Relaxed structures: I-42d ZnSiAs2(100) on Fd-3m MgAl2O4(100)

1 cell of ZnSiAs2(100) on 2 of MgAl2O4(100), with [010] along [011]; the film is strained by +4.6% and +1.9% in the plane and −3.0% along its normal. The learned potential PET-MAD placed the film on the substrate, for up to three pairs of terminations. DFT then relaxed up to 6 Å on each side of the interface, with the rest of the substrate held and the rest of the film rigid, and the same atoms of each slab alone.

The interface (36 Al, 32 As, 18 Mg, 72 O, 16 Si and 16 Zn atoms), relaxed in r2SCAN+rVV10:
190
Lattice="5.7005 0 0 0 11.401 0 0 0 56" pbc="T T F"
O 1.285 3.203 7.523
O 1.285 8.903 7.523
O 4.088 4.568 8.071
O 4.088 10.269 8.071
Al 5.66 3.941 8.156
Al 5.66 9.642 8.156
Mg 2.751 3.095 8.694
Mg 2.751 8.796 8.694
O 5.614 1.124 9.767
Al 4.183 5.614 9.806
O 5.614 6.825 9.767
Al 4.183 11.314 9.806
O 2.785 1.272 9.873
O 0.094 4.374 9.897
O 2.785 6.973 9.873
O 0.094 10.075 9.897
Al 1.347 0.054 10.131
O 2.715 4.439 10.142
Al 1.347 5.754 10.131
O 2.715 10.139 10.142
Mg 0.008 2.702 10.937
Mg 0.008 8.403 10.937
O 4.086 0.012 11.816
O 4.086 5.713 11.816
O 1.56 0.078 11.935
O 1.56 5.779 11.935
Al 2.87 1.448 11.959
Al 2.835 4.282 11.98
Al 2.87 7.149 11.959
Al 2.835 9.983 11.98
O 1.573 2.844 12.082
O 4.125 2.849 12.06
O 1.573 8.545 12.082
O 4.125 8.55 12.06
Mg 5.639 5.698 12.982
Mg 5.639 11.399 12.982
O 2.85 1.578 13.873
O 2.85 4.122 13.873
O 2.85 7.279 13.873
O 2.85 9.823 13.873
Al 1.425 2.85 13.982
Al 4.275 2.85 13.982
Al 1.425 8.551 13.982
Al 4.275 8.551 13.982
O 0 1.578 14.09
O 0 4.122 14.09
O 0 7.279 14.09
O 0 9.823 14.09
Mg 2.85 0 14.989
Mg 2.85 5.7 14.989
O 1.272 2.85 15.889
O 4.429 2.85 15.889
O 1.272 8.551 15.889
O 4.429 8.551 15.889
Al 0 1.425 15.997
Al 0 4.275 15.997
Al 0 7.126 15.997
Al 0 9.976 15.997
O 1.272 0 16.106
O 4.429 0 16.106
O 1.272 5.7 16.106
O 4.429 5.7 16.106
Mg 2.85 2.85 17.005
Mg 2.85 8.551 17.005
O 0 1.272 17.904
O 0 4.429 17.904
O 0 6.972 17.904
O 0 10.129 17.904
Al 1.425 0 18.013
Al 4.275 0 18.013
Al 1.425 5.7 18.013
Al 4.275 5.7 18.013
O 2.85 1.272 18.121
O 2.85 4.429 18.121
O 2.85 6.972 18.121
O 2.85 10.129 18.121
Mg 0 2.85 19.02
Mg 0 8.551 19.02
O 1.578 0 19.92
O 4.122 0 19.92
O 1.578 5.7 19.92
O 4.122 5.7 19.92
Al 2.85 1.425 20.028
Al 2.85 4.275 20.028
Al 2.85 7.126 20.028
Al 2.85 9.976 20.028
O 1.578 2.85 20.136
O 4.122 2.85 20.136
O 1.578 8.551 20.136
O 4.122 8.551 20.136
Mg 5.686 5.684 20.989
Mg 0.016 11.376 21.086
O 2.894 1.579 21.947
O 2.856 4.142 21.946
O 2.819 7.241 21.926
Al 4.299 2.838 22.033
Al 1.461 2.876 22.038
Al 1.403 8.516 22.038
Al 4.225 8.524 22.044
O 2.838 9.826 21.974
O 0.011 4.126 22.105
O 5.633 7.241 22.093
O 0.099 1.6 22.161
O 5.682 9.758 22.184
Mg 3.11 0.015 23.111
Mg 2.769 5.699 23.184
Al 5.611 4.302 23.947
Al 5.583 7.043 23.926
O 1.234 8.36 23.861
O 4.45 2.821 23.953
O 1.267 3.015 23.966
O 4.316 8.468 24.039
Al 0.157 1.463 24.098
O 4.448 5.659 24.084
O 4.815 11.398 24.065
Al 5.599 9.779 24.162
O 1.889 0.572 24.544
O 1.149 5.689 24.451
Mg 2.836 2.411 25
Mg 2.6 8.734 25.29
O 0.607 9.817 25.75
Al 1.576 11.162 26.183
Al 1.415 5.862 26.291
O 2.153 7.375 26.515
O 2.964 10.216 26.78
As 0.04 1.501 26.863
O 5.496 5.833 26.948
As 2.848 4.019 27.034
Zn 4.319 11.133 27.925
Si 4.553 5.292 28.144
Zn 1.982 8.552 28.056
Si 1.424 2.651 28.336
As 3.259 6.903 29.414
As 0.189 9.723 29.367
As 2.91 1.154 29.463
As 0.123 4.048 29.684
Zn 1.69 5.549 30.828
Si 4.551 8.294 30.798
Si 1.596 11.111 30.781
Zn 4.4 2.495 30.905
As 3.063 9.703 32.077
As 0.281 1.125 32.194
As 3.035 4.024 32.243
As 0.153 6.89 32.204
Si 1.629 2.594 33.537
Si 4.478 5.434 33.536
Zn 1.629 8.28 33.535
Zn 4.479 11.148 33.535
As 0.205 4.015 34.835
As 2.976 1.162 34.891
As 3.133 6.865 34.89
As 0.203 9.713 34.946
Zn 4.479 2.579 36.247
Zn 1.629 5.447 36.247
Si 4.479 8.294 36.249
Si 1.628 11.134 36.248
As 3.055 9.716 37.547
As 0.283 1.165 37.602
As 0.126 6.863 37.603
As 3.053 4.013 37.657
Si 1.629 2.594 38.96
Si 4.478 5.434 38.96
Zn 1.629 8.28 38.959
Zn 4.479 11.148 38.959
As 2.976 1.162 40.315
As 0.205 4.015 40.258
As 3.133 6.865 40.314
As 0.203 9.713 40.369
Zn 4.479 2.579 41.671
Zn 1.629 5.447 41.671
Si 4.479 8.294 41.672
Si 1.628 11.134 41.671
As 0.283 1.165 43.025
As 0.126 6.863 43.026
As 3.055 9.716 42.97
As 3.053 4.013 43.081
Zn 4.39 11.215 44.271
Si 1.677 2.614 44.446
Si 4.509 5.374 44.414
Zn 1.681 8.215 44.379
As 0.051 9.706 45.491
As 2.94 1.082 45.803
As 0.217 3.965 45.84
As 3.244 6.832 45.794
Zn 5.21 1.588 46.774
Zn 1.267 6.017 46.907
Si 1.231 11.166 46.913
Si 4.42 8.51 47.063
As 2.397 9.515 48.365
As 0.532 7.729 48.5

The strained slab of I-42d ZnSiAs2(100) alone (32 As, 16 Si and 16 Zn atoms), relaxed in r2SCAN+rVV10:
64
Lattice="5.7005 0 0 0 11.401 0 0 0 35.84" pbc="T T F"
As 5.566 2.008 7.048
As 3.704 3.765 7.194
Si 1.667 2.769 8.503
Zn 4.844 0.282 8.619
Si 4.856 5.44 8.633
Zn 0.887 7.24 8.736
As 0.166 9.62 9.649
As 2.856 1.091 9.731
As 3.139 6.759 9.715
As 0.351 3.988 10.059
Zn 4.451 2.458 11.131
Si 4.377 8.308 11.054
Si 1.582 11.011 11.075
Zn 1.721 5.509 11.304
As 3.017 9.678 12.423
As 0.275 1.058 12.479
As 0.056 6.904 12.477
As 3.086 3.947 12.569
Si 1.624 2.543 13.845
Si 4.473 5.383 13.844
Zn 1.624 8.229 13.843
Zn 4.474 11.098 13.843
As 0.199 3.965 15.143
As 2.97 1.112 15.199
As 3.127 6.815 15.198
As 0.197 9.663 15.253
Zn 4.474 2.529 16.555
Zn 1.624 5.397 16.555
Si 4.474 8.243 16.556
Si 1.623 11.084 16.555
As 0.277 1.115 17.91
As 0.12 6.812 17.91
As 3.05 9.665 17.854
As 3.048 3.962 17.965
Si 1.624 2.543 19.268
Si 4.473 5.383 19.267
Zn 1.624 8.229 19.267
Zn 4.474 11.098 19.267
As 2.97 1.112 20.622
As 0.199 3.965 20.566
As 3.127 6.815 20.621
As 0.197 9.663 20.677
Zn 4.474 2.529 21.978
Zn 1.624 5.397 21.978
Si 4.474 8.243 21.98
Si 1.623 11.084 21.979
As 0.277 1.115 23.333
As 0.12 6.812 23.334
As 3.05 9.665 23.278
As 3.048 3.962 23.389
Zn 4.385 11.164 24.579
Si 4.504 5.323 24.722
Zn 1.676 8.165 24.686
Si 1.672 2.563 24.753
As 0.045 9.656 25.799
As 2.935 1.032 26.111
As 0.212 3.914 26.148
As 3.238 6.781 26.101
Zn 5.204 1.537 27.081
Zn 1.261 5.966 27.214
Si 1.226 11.115 27.22
Si 4.415 8.459 27.371
As 2.392 9.465 28.673
As 0.527 7.678 28.808
